Relaxed point defects in AgCd2GaS4 (I-42m)

Each is one defect in a periodic cell, named by the atoms that it adds and removes. Nearby atoms may have rearranged, and its site needn't be the most stable one. Unless it was free, the lattice is the bulk crystal's, which may come from another functional.

One S vacancy (Ag6Cd12Ga6S23, charge +2), relaxed in r2SCAN:
47
Lattice="2.9138 -8.7413 -5.5187 2.9138 8.7413 -5.5187 8.7413 -2.9138 5.5187" pbc="T T T"
Cd 5.871 -2.958 -8.299
S 4.477 -1.347 -6.875
S 7.183 -4.513 -6.848
S 10.273 -1.397 -6.806
S 4.455 4.447 -6.81
Ga 5.833 -5.811 -5.567
Ag 8.722 -3.003 -5.543
Ga 5.445 -0.372 -5.159
S 4.607 -4.393 -4.256
S 12.97 -1.351 -4.284
S 7.196 -1.348 -4.256
S 10.287 1.289 -4.253
S 7.121 4.452 -4.255
S 4.475 7.141 -4.292
S 7.215 -7.055 -4.243
S 10.351 -4.455 -4.241
S 4.442 1.346 -4.225
Cd 6.263 -9.035 -3.197
Cd 2.628 -5.38 -3.222
Cd 11.606 -2.849 -2.756
Cd 11.607 2.916 -2.772
Cd 8.752 5.762 -2.761
Cd 8.837 -5.795 -2.745
Cd 5.896 -2.899 -2.652
Cd 2.838 0.016 -2.685
Cd 8.721 0.029 -2.712
Cd 5.867 2.868 -2.728
S 10.077 -7.42 -1.27
S 7.493 -4.235 -1.285
S 4.25 -1.569 -1.276
S 10.074 -1.545 -1.269
S 10.086 4.238 -1.269
S 1.537 1.604 -1.244
S 7.399 1.562 -1.239
Ga 8.702 -8.763 -0.062
Ga 2.905 -2.947 -0.059
Ag 11.639 -5.836 0.021
Ga 8.774 -2.885 0.029
Ag 11.591 0.017 -0.001
Ga 8.75 2.916 0.016
Ag 5.816 -0.002 0.053
Ag 6.147 -5.512 0.376
S 10.09 -4.258 1.302
S 7.388 -1.593 1.3
S 10.077 1.586 1.303
Cd 8.729 0.002 2.74
Ag 8.725 -2.923 5.485

One S vacancy (Ag6Cd12Ga6S23, charge -2), relaxed in r2SCAN:
47
Lattice="2.9138 -8.7413 -5.5187 2.9138 8.7413 -5.5187 8.7413 -2.9138 5.5187" pbc="T T T"
Ag 5.86 -0.056 -10.79
Cd 5.808 -2.789 -8.33
Cd 6.383 2.315 -7.546
S 10.341 -1.315 -6.863
S 7.097 -4.435 -6.826
S 4.267 -1.477 -6.802
S 4.682 4.407 -6.834
Ga 5.538 0.322 -5.881
Ga 5.81 -5.799 -5.493
Ag 8.645 -2.761 -5.54
Ga 11.711 -0.09 -5.488
Ga 5.837 5.824 -5.46
Ag 2.918 -3.127 -5.406
S 7.256 -7.171 -4.376
S 6.991 -1.144 -4.434
S 10.269 -4.443 -4.348
S 10.323 1.323 -4.28
S 7.243 4.359 -4.326
S 4.438 -4.665 -4.074
S 13.089 -1.255 -4.093
S 4.287 1.366 -4.132
S 4.685 7.236 -4.062
Cd 5.808 -2.848 -2.95
Cd 8.668 -0.06 -2.898
Cd 8.725 -5.801 -2.821
Cd 11.664 -2.918 -2.837
Cd 5.742 2.931 -2.79
Cd 8.728 5.768 -2.787
Cd 2.819 -0.034 -2.669
Cd 11.723 2.778 -2.727
Cd 5.919 -8.076 -2.289
S 7.41 -4.165 -1.371
S 7.419 1.6 -1.376
S 10.034 -7.42 -1.317
S 4.259 -1.61 -1.293
S 10.073 -1.536 -1.341
S 10.154 4.245 -1.282
S 1.506 1.582 -1.216
Ag 5.788 -6.079 -0.394
Ag 5.897 -0.043 -0.09
Ag 11.681 0.083 -0.062
Ga 8.728 2.934 -0.057
Ga 8.768 -2.907 -0.043
S 10.049 -4.287 1.279
S 7.425 -1.596 1.283
S 10.056 1.612 1.253
Cd 8.757 0.015 2.757

One S vacancy (Ag6Cd12Ga6S23, charge -1, atomic moments summing to 0.6 μB), relaxed in r2SCAN:
47
Lattice="2.9138 -8.7413 -5.5187 2.9138 8.7413 -5.5187 8.7413 -2.9138 5.5187" pbc="T T T"
Ag 5.858 -0.023 -10.843
Cd 5.824 -2.827 -8.317
Cd 6.297 2.429 -7.725
S 7.119 -4.454 -6.809
S 4.382 -1.391 -6.79
S 10.332 -1.277 -6.843
S 4.643 4.422 -6.849
Ag 8.561 2.574 -5.954
Ga 5.719 0.22 -5.731
Ag 8.699 -2.815 -5.569
Ga 5.816 -5.815 -5.494
Ga 11.713 -0.037 -5.477
Ga 5.844 5.832 -5.488
Ag 2.948 -3.042 -5.424
S 7.07 -1.2 -4.37
S 7.199 -7.181 -4.288
S 10.288 -4.456 -4.298
S 10.278 1.358 -4.318
S 7.238 4.375 -4.346
S 4.382 1.393 -4.207
S 4.44 -4.634 -4.108
S 13.087 -1.247 -4.079
S 4.658 7.237 -4.081
Cd 5.814 -2.875 -2.888
Cd 8.74 -5.818 -2.79
Cd 11.66 -2.909 -2.804
Cd 8.701 -0.012 -2.835
Cd 11.694 2.82 -2.754
Cd 5.784 2.951 -2.782
Cd 8.71 5.787 -2.784
Cd 2.868 -0.009 -2.745
Cd 5.745 -8.271 -2.412
S 10.078 -7.413 -1.296
S 7.362 -4.239 -1.332
S 4.254 -1.583 -1.305
S 10.046 -1.567 -1.325
S 7.408 1.605 -1.331
S 10.138 4.262 -1.28
S 1.548 1.569 -1.25
Ag 11.646 0.071 -0.08
Ga 8.722 -2.93 -0.033
Ag 5.849 -0.014 -0.044
Ga 8.741 2.94 -0.032
S 10.055 -4.276 1.268
S 7.402 -1.592 1.279
S 10.071 1.606 1.268
Cd 8.758 -0.005 2.751

One Ga vacancy (Ag6Cd12Ga5S24, charge -3), relaxed in r2SCAN:
47
Lattice="2.9138 -8.7413 -5.5187 2.9138 8.7413 -5.5187 8.7413 -2.9138 5.5187" pbc="T T T"
Ag 5.808 -0.018 -10.95
Cd 5.722 -2.832 -8.196
Cd 8.659 0.115 -8.218
Cd 5.959 2.842 -8.21
S 7.165 -4.465 -6.809
S 10.313 -1.328 -6.825
S 4.508 4.479 -6.807
S 4.529 -1.288 -6.745
S 7.119 1.281 -6.746
Ga 5.826 -5.776 -5.521
Ga 11.635 -0.019 -5.5
Ga 5.833 5.825 -5.514
Ag 8.672 -2.838 -5.372
Ag 3.004 2.871 -5.347
S 7.179 -7.165 -4.278
S 10.312 -4.487 -4.274
S 7.106 -1.286 -4.288
S 4.539 1.267 -4.29
S 4.475 -4.459 -4.248
S 12.969 -1.317 -4.195
S 10.306 1.324 -4.219
S 7.162 4.477 -4.224
S 4.511 7.142 -4.203
Cd 8.725 -5.804 -2.783
Cd 5.933 -2.85 -2.839
Cd 8.684 -0.157 -2.828
Cd 3 0.112 -2.807
Cd 5.692 2.841 -2.838
Cd 11.67 2.878 -2.758
Cd 8.717 5.825 -2.766
Cd 11.723 -3.016 -2.679
S 7.425 1.584 -1.356
S 10.048 -7.416 -1.298
S 4.243 -1.604 -1.304
S 10.115 -1.574 -1.255
S 10.079 4.246 -1.284
S 7.417 -4.257 -1.246
S 1.552 1.574 -1.238
Ag 5.768 -5.891 -0.161
Ag 11.674 -5.765 -0.194
Ag 5.848 -0.007 -0.091
Ga 8.794 -2.923 0.007
Ga 8.713 2.888 -0.024
S 10.089 -4.252 1.331
S 7.416 -1.582 1.285
S 10.075 1.577 1.258
Cd 8.766 0.009 2.765

One interstitial S atom (Ag6Cd12Ga6S25, charge -2), loosely relaxed in r2SCAN:
49
Lattice="2.9138 -8.7413 -5.5187 2.9138 8.7413 -5.5187 8.7413 -2.9138 5.5187" pbc="T T T"
Cd 5.93 -2.895 -8.192
Cd 5.877 2.964 -8.154
Cd 8.722 -0.025 -8.074
S 10.44 -1.36 -6.805
S 4.535 -1.299 -6.754
S 4.421 4.516 -6.799
S 7.189 -4.489 -6.65
S 7.158 1.363 -6.634
Ag 2.933 -2.889 -5.556
Ag 3.093 -8.554 -5.468
Ga 5.681 -5.808 -5.495
Ag 8.789 -2.811 -5.457
Ag 2.915 2.91 -5.487
Ga 5.729 5.867 -5.502
Ga 5.811 0.006 -5.4
Ag 8.793 2.96 -5.365
S 7.014 4.537 -4.261
S 6.835 -7.184 -4.179
S 4.427 -4.421 -4.198
S 10.439 -4.272 -4.21
S 10.384 1.202 -4.22
S 4.434 1.323 -4.158
S 4.51 7.245 -4.162
S 7.148 -1.346 -4.133
S 13.1 -1.293 -4.136
Cd 8.872 -5.997 -3.042
Cd 2.734 0.052 -2.76
Cd 5.898 -3.021 -2.681
Cd 11.701 -2.796 -2.669
Cd 11.486 2.93 -2.706
Cd 8.682 -0.018 -2.603
Cd 5.742 2.862 -2.633
Cd 8.735 5.532 -2.638
S 8.117 2.349 -2.194
S 4.091 -1.666 -1.454
S 7.489 -4.46 -1.378
S 1.468 1.757 -1.43
S 10.147 -7.407 -1.242
S 10.014 -1.607 -1.169
S 10.294 4.381 -1.023
Ag 5.542 -0.245 -0.221
Ga 8.864 -8.748 0.023
Ga 8.698 -3.105 0.008
Ga 8.708 2.866 0.028
S 7.117 1.276 0.653
S 10.076 -4.369 1.3
S 7.314 -1.947 1.302
S 10.286 1.668 1.32
Cd 8.555 0.062 2.434

One interstitial S atom (Ag6Cd12Ga6S25, charge -1, atomic moments summing to 0.7 μB), relaxed in r2SCAN:
49
Lattice="2.9138 -8.7413 -5.5187 2.9138 8.7413 -5.5187 8.7413 -2.9138 5.5187" pbc="T T T"
Cd 5.955 -2.868 -8.135
Cd 8.667 -0.014 -8.105
S 4.526 -1.289 -6.751
S 10.39 -1.32 -6.802
S 4.434 4.471 -6.769
S 7.139 1.385 -6.663
S 7.205 -4.492 -6.638
Ag 3.064 -8.581 -5.489
Ga 5.693 -5.819 -5.509
Ag 8.804 -2.822 -5.467
Ag 2.915 2.89 -5.452
Ga 5.75 5.818 -5.487
Ga 5.816 0.02 -5.416
S 6.861 -7.187 -4.173
S 4.424 -4.422 -4.237
S 10.462 -4.252 -4.178
S 7.145 -1.353 -4.168
S 13.066 -1.261 -4.195
S 10.365 1.297 -4.238
S 7.076 4.495 -4.227
S 4.506 7.212 -4.183
S 4.433 1.298 -4.144
Cd 8.837 -5.932 -3.079
Cd 2.954 -5.773 -2.69
Cd 5.875 -3.007 -2.714
Cd 8.792 -0.092 -2.737
Cd 2.754 0.013 -2.733
Cd 5.703 2.917 -2.706
Cd 11.575 2.923 -2.697
Cd 11.736 -2.755 -2.65
Cd 8.703 5.612 -2.612
S 7.953 2.125 -1.93
S 7.483 -4.413 -1.393
S 4.103 -1.696 -1.413
S 1.478 1.731 -1.424
S 10.105 -7.391 -1.343
S 10.035 -1.593 -1.158
S 10.263 4.362 -1.091
Ag 11.648 -5.825 -0.089
Ga 8.824 -8.702 -0.014
Ga 8.703 -3.085 0.001
Ag 5.873 -5.764 0.081
Ag 5.466 -0.376 0.053
Ga 8.831 2.966 0.142
S 7.13 1.294 0.532
S 10.087 -4.363 1.281
S 7.335 -1.917 1.337
S 10.311 1.678 1.369
Cd 8.6 0.058 2.432

One interstitial Ag atom (Ag7Cd12Ga6S24, charge +1), loosely relaxed in r2SCAN:
49
Lattice="2.9138 -8.7413 -5.5187 2.9138 8.7413 -5.5187 8.7413 -2.9138 5.5187" pbc="T T T"
Cd 5.83 -2.907 -8.306
Cd 8.629 -0.002 -8.254
S 7.153 -4.499 -6.842
S 4.521 -1.328 -6.826
S 7.162 1.37 -6.769
S 4.495 4.492 -6.797
S 10.299 -1.364 -6.733
Ga 5.797 -5.799 -5.573
Ag 8.655 -2.987 -5.464
Ag 14.563 -2.913 -5.513
Ag 2.985 -2.835 -5.473
Ga 5.829 0.008 -5.518
Ga 11.657 0.008 -5.412
S 4.48 -4.493 -4.257
S 4.476 1.331 -4.252
S 4.491 7.164 -4.252
S 7.119 -7.118 -4.221
S 10.337 -4.463 -4.246
S 7.172 -1.327 -4.241
S 13.021 -1.338 -4.212
S 10.305 1.357 -4.206
S 7.152 4.481 -4.242
Ag 8.745 -8.756 -2.947
Cd 8.746 -5.713 -2.76
Cd 5.827 -2.911 -2.797
Cd 2.913 -0.013 -2.796
Cd 8.737 -0.007 -2.753
Cd 5.811 2.898 -2.787
Cd 8.747 5.706 -2.75
Cd 2.925 -5.809 -2.744
Cd 11.676 -2.905 -2.749
Cd 11.669 2.913 -2.741
S 7.373 -4.236 -1.276
S 4.238 -1.598 -1.318
S 10.092 -1.571 -1.295
S 1.586 1.534 -1.276
S 7.412 1.599 -1.306
S 10.103 4.237 -1.25
S 10.104 -7.376 -1.227
Ag 5.785 0.032 -0.2
Ga 8.776 -2.933 -0.05
Ag 5.834 -5.822 0.011
Ga 2.916 -2.913 -0.005
Ag 11.661 0.003 -0.02
Ga 8.739 2.91 0.006
S 10.066 -4.265 1.269
S 7.432 -1.616 1.277
S 10.086 1.577 1.269
Cd 8.849 -0.012 2.758

One interstitial Cd atom (Ag6Cd13Ga6S24, charge +2), relaxed in r2SCAN:
49
Lattice="2.9138 -8.7413 -5.5187 2.9138 8.7413 -5.5187 8.7413 -2.9138 5.5187" pbc="T T T"
Ag 5.791 -0.004 -10.963
Cd 5.835 -2.911 -8.239
Cd 8.482 0.021 -8.191
S 10.377 -1.275 -6.933
S 7.197 -4.493 -6.791
S 4.49 -1.316 -6.821
S 4.493 4.482 -6.771
S 7.091 1.419 -6.716
Ga 5.837 -5.79 -5.542
Ag 8.745 -2.875 -5.548
Ga 5.786 0.009 -5.496
Ag 2.945 2.903 -5.509
Ag 8.759 2.907 -5.49
Ga 5.804 5.796 -5.46
S 4.455 -4.474 -4.306
S 10.351 -4.397 -4.262
S 7.189 -1.32 -4.271
S 13.005 -1.29 -4.244
S 4.446 1.303 -4.196
S 10.32 1.347 -4.24
S 7.149 4.446 -4.222
S 4.476 7.151 -4.217
S 7.07 -7.017 -3.995
Cd 5.824 -2.909 -2.859
Cd 2.918 -5.774 -2.762
Cd 2.855 -0.079 -2.816
Cd 8.759 -0.016 -2.777
Cd 5.788 2.888 -2.774
Cd 8.768 -5.517 -2.696
Cd 11.686 -2.842 -2.735
Cd 11.679 2.878 -2.74
Cd 8.72 5.527 -2.636
S 10.038 -7.431 -1.425
S 4.2 -1.659 -1.318
S 10.074 -1.544 -1.257
S 7.455 1.616 -1.288
S 7.309 -4.158 -1.222
S 1.675 1.453 -1.163
S 10.151 4.16 -1.169
Ag 5.695 0.101 -0.702
Ag 11.659 -5.807 -0.058
Ga 8.745 -8.713 0.03
Ga 8.767 -2.911 -0.026
Ga 8.765 2.893 0.105
S 10.054 -4.323 1.221
S 10.114 1.547 1.331
S 7.56 -1.756 1.584
Cd 5.865 -0.016 2.103
Cd 9.021 -0.041 2.89

One interstitial Cd atom (Ag6Cd13Ga6S24, charge +1, atomic moments summing to 0.6 μB), relaxed in r2SCAN:
49
Lattice="2.9138 -8.7413 -5.5187 2.9138 8.7413 -5.5187 8.7413 -2.9138 5.5187" pbc="T T T"
Ag 5.82 0.016 -11.002
Cd 5.832 -2.894 -8.324
Cd 8.594 0.017 -8.209
S 4.521 -1.316 -6.851
S 7.144 -4.475 -6.848
S 4.506 4.495 -6.75
S 10.334 -1.349 -6.741
S 7.148 1.391 -6.726
Ga 5.738 -5.72 -5.572
Ag 2.976 -2.865 -5.562
Ag 8.683 -2.952 -5.514
Ga 5.808 0.003 -5.51
Ag 8.775 2.924 -5.473
Ga 11.667 0.018 -5.396
S 10.335 -4.46 -4.269
S 4.426 -4.429 -4.251
S 7.168 -1.336 -4.255
S 7.01 -6.997 -4.159
S 13.042 -1.314 -4.2
S 4.455 1.313 -4.235
S 10.314 1.354 -4.183
S 7.156 4.473 -4.223
S 4.508 7.186 -4.239
Cd 8.744 -8.804 -3.187
Cd 8.759 -5.678 -2.758
Cd 5.84 -2.909 -2.795
Cd 11.681 -2.898 -2.777
Cd 2.89 -0.051 -2.797
Cd 8.737 -0.042 -2.758
Cd 5.785 2.9 -2.79
Cd 2.933 -5.784 -2.717
Cd 11.694 2.9 -2.72
Cd 8.769 5.619 -2.704
S 10.083 -7.418 -1.274
S 7.378 -4.239 -1.269
S 4.257 -1.597 -1.303
S 10.1 -1.594 -1.3
S 1.612 1.52 -1.251
S 7.417 1.591 -1.327
S 10.132 4.195 -1.197
Ag 5.544 0.296 -0.369
Ga 8.834 -2.994 -0.042
Ga 2.934 -2.9 0.025
Ag 11.657 -0.019 -0.016
Ga 8.733 2.878 0.025
S 10.12 -4.35 1.252
S 10.09 1.556 1.28
S 7.558 -1.766 1.392
Cd 8.906 -0.05 2.769

One interstitial Ga atom (Ag6Cd12Ga7S24, charge +3), loosely relaxed in r2SCAN:
49
Lattice="2.9138 -8.7413 -5.5187 2.9138 8.7413 -5.5187 8.7413 -2.9138 5.5187" pbc="T T T"
Ag 5.796 0.079 -10.97
Cd 6.009 -2.851 -8.098
S 7.24 -4.558 -6.778
S 4.416 -1.373 -6.837
S 10.279 -1.221 -6.793
S 7.118 1.342 -6.803
S 4.49 4.52 -6.78
Ag 8.734 -2.842 -5.606
Ga 5.782 -0.019 -5.591
Ag 3.084 2.875 -5.555
Ag 8.687 2.894 -5.562
Ga 5.872 -5.839 -5.459
Ag 2.94 -2.935 -5.47
Ga 5.811 5.835 -5.473
S 7.056 -1.415 -4.315
S 10.342 1.454 -4.253
S 7.199 -7.151 -4.175
S 4.517 -4.492 -4.246
S 10.265 -4.385 -4.237
S 13.004 -1.217 -4.231
S 4.441 1.236 -4.241
S 7.18 4.475 -4.223
S 4.44 7.167 -4.236
Cd 8.687 0.012 -3.194
Cd 11.822 -2.922 -2.915
Cd 5.683 2.928 -2.934
Cd 5.762 -8.695 -2.789
Cd 8.741 -5.78 -2.754
Cd 2.945 -5.757 -2.735
Cd 5.801 -2.943 -2.733
Cd 2.918 -0.078 -2.717
Cd 11.659 2.94 -2.696
Cd 8.539 5.812 -2.614
S 7.37 -4.27 -1.264
S 9.915 -1.464 -1.278
S 7.518 1.513 -1.266
S 10.091 4.35 -1.269
S 10.043 -7.303 -1.235
S 4.257 -1.622 -1.248
S 1.674 1.501 -1.195
Ga 8.725 -8.666 0.012
Ga 8.745 -3.067 0.016
Ga 8.721 0.02 0.004
Ga 8.721 3.103 0.011
Ag 5.661 -0.056 0.084
S 10.097 -4.286 1.306
S 7.552 -1.482 1.31
S 9.931 1.511 1.267
Cd 8.773 -0.002 3.197

One interstitial Ga atom (Ag6Cd12Ga7S24, charge +1), relaxed in r2SCAN:
49
Lattice="2.9138 -8.7413 -5.5187 2.9138 8.7413 -5.5187 8.7413 -2.9138 5.5187" pbc="T T T"
Cd 5.879 -2.873 -8.231
Cd 8.709 -0.02 -8.208
S 7.202 -4.458 -6.759
S 4.517 -1.32 -6.776
S 10.354 -1.312 -6.795
S 7.172 1.36 -6.781
S 4.414 4.411 -6.796
Ga 5.8 -5.784 -5.551
Ag 2.951 -2.876 -5.508
Ag 8.781 -2.868 -5.501
Ga 5.849 0.019 -5.505
Ga 11.678 0.014 -5.472
Ag 8.737 2.913 -5.493
Ga 5.741 5.744 -5.539
Ag 3.017 -8.647 -5.442
S 10.402 -4.42 -4.263
S 7.095 -7.117 -4.2
S 4.474 -4.494 -4.248
S 7.182 -1.32 -4.222
S 13.014 -1.331 -4.214
S 4.522 1.345 -4.208
S 10.316 1.346 -4.23
S 7.151 4.496 -4.247
S 4.518 7.165 -4.235
Cd 5.862 -2.941 -2.824
Cd 2.883 0.024 -2.833
Cd 8.794 -0.04 -2.777
Cd 5.799 2.955 -2.753
Cd 8.709 5.824 -2.759
Cd 2.923 -5.82 -2.747
Cd 8.814 -5.759 -2.694
Cd 11.704 -2.877 -2.715
S 4.095 -1.734 -1.445
S 7.622 1.768 -1.39
S 7.377 -4.268 -1.298
S 10.075 -1.589 -1.266
S 1.605 1.602 -1.327
S 10.255 4.418 -1.337
S 10.1 -7.372 -1.187
Ga 8.734 -2.952 -0.039
Ga 8.969 3.128 -0.042
Ag 11.625 -0.058 0.053
Ag 5.147 -0.555 0.4
Ga 6.999 1.165 0.898
S 10.066 -4.253 1.251
S 7.406 -1.587 1.25
S 10.16 1.657 1.263
Cd 8.777 -5.845 2.731
Cd 8.789 0.079 2.82

S in place of one Ag atom (Ag5Cd12Ga6S25, charge +1), loosely relaxed in r2SCAN:
48
Lattice="2.9138 -8.7413 -5.5187 2.9138 8.7413 -5.5187 8.7413 -2.9138 5.5187" pbc="T T T"
Cd 5.784 -2.901 -8.362
S 7.118 -4.501 -6.872
S 4.487 -1.315 -6.873
S 10.329 -1.345 -6.86
S 7.146 1.333 -6.779
S 4.47 4.458 -6.796
Ag 8.725 -2.919 -5.596
Ag 2.935 -2.84 -5.549
Ga 5.79 -0.005 -5.522
Ag 8.752 2.881 -5.486
Ga 5.854 5.75 -5.542
Ga 5.892 -5.723 -5.411
S 3.355 -8.176 -5.18
S 10.299 -4.5 -4.309
S 7.153 -1.355 -4.289
S 13.042 -1.214 -4.312
S 4.56 7.146 -4.275
S 7.178 -7.146 -4.215
S 4.488 -4.414 -4.223
S 4.419 1.298 -4.214
S 10.32 1.299 -4.23
S 7.154 4.43 -4.218
Cd 11.671 -2.942 -2.877
Cd 8.758 -5.77 -2.773
Cd 2.92 -0.174 -2.819
Cd 8.713 -0.043 -2.783
Cd 5.815 2.843 -2.751
Cd 5.814 -8.711 -2.749
Cd 2.984 -5.774 -2.713
Cd 5.871 -2.878 -2.739
Cd 11.584 2.899 -2.698
Cd 8.76 5.699 -2.7
S 10.094 -7.351 -1.293
S 7.389 -4.268 -1.277
S 4.258 -1.594 -1.253
S 10.1 -1.623 -1.347
S 7.356 1.482 -1.276
S 10.072 4.194 -1.19
S 1.514 1.59 -1.111
Ga 8.692 -8.687 -0.107
Ga 8.757 -2.932 -0.034
Ag 11.618 -0.04 -0.028
Ga 8.707 2.841 -0.043
Ag 5.813 -0.048 0.062
S 10.022 -4.307 1.287
S 7.377 -1.673 1.288
S 10.042 1.504 1.289
Cd 8.57 0.012 2.665

S in place of one Cd atom (Ag6Cd11Ga6S25, charge +2), loosely relaxed in r2SCAN:
48
Lattice="2.9138 -8.7413 -5.5187 2.9138 8.7413 -5.5187 8.7413 -2.9138 5.5187" pbc="T T T"
Cd 5.824 -2.92 -8.255
S 5.844 2.914 -7.831
S 4.462 -1.282 -6.862
S 10.267 -1.301 -6.879
S 7.159 -4.477 -6.807
S 6.994 1.548 -6.713
S 4.709 4.211 -6.716
Ag 2.96 -2.882 -5.572
Ag 8.764 -2.911 -5.607
Ga 5.8 -5.776 -5.513
Ga 5.636 -0.013 -5.406
S 13.013 -1.394 -4.354
S 10.307 -4.495 -4.295
S 4.472 -4.392 -4.3
S 7.171 -1.279 -4.338
S 10.282 1.244 -4.284
S 4.492 7.081 -4.315
S 7.141 -7.115 -4.237
S 7.269 4.419 -4.152
S 4.381 1.345 -4.139
Cd 5.811 -8.734 -2.895
Cd 11.616 -2.87 -2.872
Cd 8.779 -5.823 -2.772
Cd 5.893 -2.918 -2.833
Cd 8.689 -0.025 -2.734
Cd 5.817 2.891 -2.708
Cd 2.834 -0.027 -2.631
S 10.102 -7.394 -1.298
S 7.43 -4.237 -1.311
S 4.306 -1.609 -1.288
S 10.082 -1.588 -1.317
S 7.397 1.552 -1.264
S 10.147 4.196 -1.277
S 1.532 1.598 -1.229
Ga 8.767 -8.772 -0.072
Ag 5.932 -5.815 -0.007
Ga 8.753 -2.906 -0.009
Ag 5.813 0.008 0.047
Ag 11.585 -0.034 0.002
Ga 8.741 2.89 -0.005
Ag 11.645 5.793 -0.009
Ga 3.133 -2.926 0.104
S 10.109 -4.262 1.271
S 7.421 -1.581 1.28
S 10.119 1.579 1.26
Cd 8.604 -5.792 2.537
Cd 8.759 0.009 2.736
Cd 5.896 -2.896 2.814

S in place of one Cd atom (Ag6Cd11Ga6S25, charge +1, atomic moments summing to 0.7 μB), relaxed in r2SCAN:
48
Lattice="2.9138 -8.7413 -5.5187 2.9138 8.7413 -5.5187 8.7413 -2.9138 5.5187" pbc="T T T"
Cd 5.827 -2.902 -8.261
S 5.883 2.956 -7.716
S 7.189 -4.48 -6.855
S 4.463 -1.27 -6.88
S 10.231 -1.281 -6.897
S 7.036 1.554 -6.633
S 4.668 4.228 -6.623
Ga 5.809 -5.753 -5.557
Ag 8.755 -2.913 -5.597
Ga 5.674 -0.017 -5.442
S 4.48 -4.403 -4.36
S 12.998 -1.371 -4.373
S 7.141 -7.105 -4.267
S 10.308 -4.489 -4.295
S 7.169 -1.296 -4.321
S 10.3 1.232 -4.255
S 4.487 7.119 -4.302
S 7.271 4.447 -4.15
S 4.406 1.318 -4.148
Cd 5.792 -8.688 -2.898
Cd 5.855 -2.953 -2.863
Cd 11.64 -2.845 -2.894
Cd 8.764 -5.819 -2.79
Cd 2.862 -0.052 -2.655
Cd 8.698 -0.04 -2.731
Cd 5.84 2.882 -2.745
S 10.064 -7.399 -1.318
S 7.426 -4.232 -1.323
S 4.304 -1.633 -1.288
S 10.079 -1.61 -1.309
S 7.399 1.545 -1.268
S 1.566 1.594 -1.276
S 10.145 4.185 -1.289
Ga 8.751 -8.793 -0.075
Ag 11.673 -5.807 -0.093
Ag 5.984 -5.794 0.04
Ga 8.748 -2.923 0
Ag 5.807 -0.004 0.033
Ga 8.739 2.895 -0.01
Ga 3.088 -2.93 0.101
Ag 11.544 -0.064 0.055
S 10.101 -4.284 1.277
S 7.418 -1.586 1.285
S 10.092 1.59 1.284
Cd 8.642 -5.834 2.586
Cd 5.885 -2.886 2.832
Cd 8.748 0.005 2.754
Ag 8.739 -2.913 5.486

S in place of one Ga atom (Ag6Cd12Ga5S25, charge +3), loosely relaxed in r2SCAN:
48
Lattice="2.9138 -8.7413 -5.5187 2.9138 8.7413 -5.5187 8.7413 -2.9138 5.5187" pbc="T T T"
Cd 5.94 -3.023 -8.361
Cd 8.819 -0.127 -8.278
S 7.181 -4.519 -6.776
S 4.473 4.507 -6.778
S 10.326 -1.377 -6.734
S 4.618 -1.213 -6.637
S 7.08 1.248 -6.642
Ag 8.865 -3.071 -5.606
Ga 5.832 -5.881 -5.515
S 5.831 -0.001 -5.51
S 7.053 -1.209 -4.402
S 4.565 1.256 -4.398
S 4.486 -4.513 -4.262
S 10.321 1.368 -4.283
S 7.159 4.493 -4.268
S 7.115 -7.179 -4.16
S 10.362 -4.537 -4.152
S 13.043 -1.364 -4.233
S 4.458 7.205 -4.246
Cd 2.832 -5.741 -2.794
Cd 11.577 -2.812 -2.824
Cd 8.75 -5.883 -2.733
Cd 5.702 -2.986 -2.696
Cd 2.833 -0.103 -2.748
Cd 8.839 0.155 -2.693
Cd 5.928 2.971 -2.714
Cd 8.739 5.805 -2.748
S 7.407 -4.227 -1.359
S 10.098 -7.439 -1.279
S 10.043 -1.562 -1.298
S 4.259 -1.534 -1.266
S 1.619 1.572 -1.344
S 10.083 4.239 -1.279
S 7.378 1.559 -1.232
Ag 11.58 0.051 -0.061
Ga 8.771 -8.749 0.021
Ag 5.866 -5.757 -0.021
Ga 2.901 -2.884 0.006
Ga 8.69 -2.896 -0.005
Ga 8.772 2.917 0.015
Ag 11.604 -5.9 0.053
Ag 5.792 0.038 0.078
S 10.072 -4.259 1.205
S 7.359 -1.59 1.275
S 10.073 1.563 1.333
Cd 8.742 -5.802 2.744
Cd 8.706 -0.053 2.748
Ag 8.752 -2.883 5.407

S in place of one Ga atom (Ag6Cd12Ga5S25, charge +1), relaxed in r2SCAN:
48
Lattice="2.9138 -8.7413 -5.5187 2.9138 8.7413 -5.5187 8.7413 -2.9138 5.5187" pbc="T T T"
Cd 5.847 -2.926 -8.282
Cd 8.762 -0.015 -8.26
Cd 5.806 2.925 -8.267
S 7.162 -4.501 -6.799
S 10.323 -1.358 -6.79
S 4.488 4.502 -6.787
S 4.442 -1.405 -6.72
S 7.239 1.415 -6.746
Ga 5.831 -5.851 -5.52
Ag 8.803 -2.986 -5.547
S 5.827 0.001 -5.496
Ga 11.662 -0.026 -5.504
S 7.202 -1.42 -4.292
S 4.431 1.409 -4.293
S 7.158 -7.181 -4.231
S 4.489 -4.52 -4.236
S 10.339 -4.518 -4.214
S 13.008 -1.362 -4.215
S 10.325 1.328 -4.242
S 7.166 4.507 -4.246
S 4.48 7.186 -4.22
Cd 8.743 -5.859 -2.767
Cd 11.65 -2.917 -2.752
Cd 2.891 -0.009 -2.766
Cd 8.748 0.006 -2.775
Cd 5.85 2.945 -2.758
Cd 5.788 -2.946 -2.743
S 10.067 -7.439 -1.287
S 7.431 -4.234 -1.322
S 4.249 -1.56 -1.294
S 10.073 -1.576 -1.297
S 1.579 1.573 -1.296
S 7.399 1.569 -1.305
S 10.08 4.247 -1.292
Ag 11.595 -5.904 0.036
Ag 5.902 -5.755 0.016
Ga 2.907 -2.89 0.008
Ga 8.735 -2.905 0.001
Ag 5.825 0.008 -0.007
Ag 11.576 0.056 -0.036
Ga 8.747 2.912 -0.017
S 10.073 -4.252 1.27
S 7.395 -1.573 1.268
S 10.061 1.594 1.308
Cd 8.742 -5.83 2.758
Cd 5.839 -2.913 2.753
Cd 8.732 -0.018 2.754
Ag 8.74 -2.914 5.482
